Relaxed surfaces of SrZrO3 (Pm-3m)

Miller indices refer to the conventional cell with roughly a = 4.2 Å. A slab's termination, or an adsorbate's site, needn't be the most stable one. Unless it was free, the lattice is the bulk crystal's, which may come from another functional.

A (110) slab (15 O, 5 Sr and 5 Zr atoms), relaxed in r2SCAN with the first 13 atoms held:
25
Lattice="4.1475 0 0 0 5.8654 0 0 0 30.0635" pbc="T T F"
Sr 0 0 12.099
O 0 2.933 12.099
Zr 2.074 2.933 12.099
O 2.074 1.466 13.565
O 2.074 4.399 13.565
O 0 0 15.032
Zr 2.074 0 15.032
Sr 0 2.933 15.032
O 2.074 1.466 16.498
O 2.074 4.399 16.498
Sr 0 0 17.964
O 0 2.933 17.964
Zr 2.074 2.933 17.964
O 2.074 1.91 8.291
O 0 5.628 9.025
Zr 2.074 0.215 9.187
Sr 0 3.067 9.196
O 2.074 4.144 10.414
O 2.074 1.1 10.942
O 2.074 1.1 19.121
O 2.074 4.144 19.649
Zr 2.074 0.215 20.877
Sr 0 3.067 20.868
O 0 5.628 21.039
O 2.074 1.91 21.773

A (110) slab (15 O, 5 Sr and 5 Zr atoms), relaxed in r2SCAN with the first 10 atoms held:
25
Lattice="4.1475 0 0 0 5.8654 0 0 0 28.5971" pbc="T T F"
Sr 0 0 12.099
O 0 2.933 12.099
Zr 2.074 2.933 12.099
O 2.074 1.466 13.565
O 2.074 4.399 13.565
O 0 0 15.032
Zr 2.074 0 15.032
Sr 0 2.933 15.032
O 2.074 1.466 16.498
O 2.074 4.399 16.498
O 2.074 1.571 7.937
O 2.074 4.294 7.937
Sr 0 2.933 8.207
Zr 2.074 0 9.186
O 0 0 9.476
O 2.074 1.336 10.88
O 2.074 4.53 10.88
Sr 0 0 17.677
Zr 2.074 2.933 17.885
O 0 2.933 18.042
O 2.074 1.508 19.517
O 2.074 4.358 19.517
Sr 0 2.933 20.667
Zr 2.074 0 20.787
O 0 0 20.909

A (110) slab (15 O, 5 Sr and 5 Zr atoms), relaxed in r2SCAN with the first 10 atoms held:
25
Lattice="4.1475 0 0 0 5.8654 0 0 0 28.5971" pbc="T T F"
Sr 0 0 12.099
O 0 2.933 12.099
Zr 2.074 2.933 12.099
O 2.074 1.466 13.565
O 2.074 4.399 13.565
O 0 0 15.032
Zr 2.074 0 15.032
Sr 0 2.933 15.032
O 2.074 1.466 16.498
O 2.074 4.399 16.498
O 2.074 1.597 7.973
O 2.074 4.268 7.973
Sr 0 2.933 8.357
Zr 2.074 0 9.189
O 0 0 9.477
O 2.074 1.338 10.876
O 2.074 4.528 10.876
Sr 0 0 17.667
Zr 2.074 2.933 17.888
O 0 2.933 18.031
O 2.074 1.506 19.524
O 2.074 4.359 19.524
Sr 0 2.933 20.646
Zr 2.074 0 20.802
O 0 0 20.946

A (100) slab (12 O, 4 Sr and 4 Zr atoms), relaxed in r2SCAN with the first 10 atoms held:
20
Lattice="4.1475 0 0 0 4.1475 0 0 0 29.9161" pbc="T T F"
Sr 0 0 11.847
O 2.074 2.074 11.847
O 2.074 0 13.921
O 0 2.074 13.921
Zr 2.074 2.074 13.921
Sr 0 0 15.995
O 2.074 2.074 15.995
O 2.074 0 18.069
O 0 2.074 18.069
Zr 2.074 2.074 18.069
O 2.074 2.074 7.687
Sr 0 0 7.979
Zr 2.074 2.074 9.718
O 2.074 0 9.761
O 0 2.074 9.761
O 2.074 2.074 20.165
Sr 0 0 20.292
O 2.074 0 22.111
O 0 2.074 22.111
Zr 2.074 2.074 22.117

A (210) slab (18 O, 6 Sr and 6 Zr atoms), relaxed in r2SCAN with the first 10 atoms held:
30
Lattice="4.1475 0 0 0 9.274 0 0 0 25.6014" pbc="T T F"
O 2.074 2.782 11.41
Sr 0 7.419 11.41
O 0 0.927 12.337
Zr 2.074 0.927 12.337
O 2.074 5.564 12.337
Sr 0 3.71 13.264
O 2.074 8.347 13.264
O 2.074 1.855 14.192
O 0 6.492 14.192
Zr 2.074 6.492 14.192
O 2.074 1.034 8.017
Sr 0 5.633 8.185
O 0 8.12 8.356
O 2.074 3.912 8.528
Zr 2.074 8.503 8.711
Sr 0 2.117 8.811
O 2.074 6.46 9.338
Zr 2.074 4.573 10.472
O 0 4.783 10.467
O 2.074 8.96 10.605
Sr 0 0.374 14.932
O 2.074 4.551 14.901
O 0 2.781 15.904
Zr 2.074 2.891 16.17
O 2.074 7.131 16.279
O 2.074 0.723 16.774
Sr 0 5.396 16.88
O 2.074 4.211 17.6
Zr 2.074 8.362 17.744
O 0 8.047 18.17

A (211) slab (21 O, 7 Sr and 7 Zr atoms), relaxed in r2SCAN with the first 13 atoms held:
35
Lattice="5.8654 0 0 0 7.1836 0 0 0 27.2524" pbc="T T F"
Zr 0 1.197 11.933
Sr 0 4.789 11.933
O 2.933 4.789 11.933
O 1.466 0 12.78
O 4.399 0 12.78
O 0 2.395 13.626
Sr 2.933 2.395 13.626
Zr 2.933 5.986 13.626
O 1.466 4.789 14.473
O 4.399 4.789 14.473
Sr 0 0 15.319
O 2.933 0 15.319
Zr 0 3.592 15.319
O 5.803 7.146 7.396
Sr 0.147 2.019 8.565
Zr 0.149 5.806 8.681
O 2.619 2.005 8.861
O 4.79 4.289 9.248
O 1.948 5.165 9.223
Zr 2.97 3.493 10.087
O 5.769 7.067 10.232
Sr 2.989 0.052 10.427
O 1.182 2.617 11.029
O 4.17 2.242 11.236
O 4.17 2.547 16.016
O 1.182 2.172 16.223
Sr 2.989 4.737 16.826
O 5.769 4.906 17.021
Zr 2.97 1.296 17.166
O 4.79 0.5 18.004
O 1.948 6.808 18.03
O 2.619 2.784 18.391
Zr 0.149 6.166 18.572
Sr 0.147 2.77 18.687
O 5.803 4.826 19.856
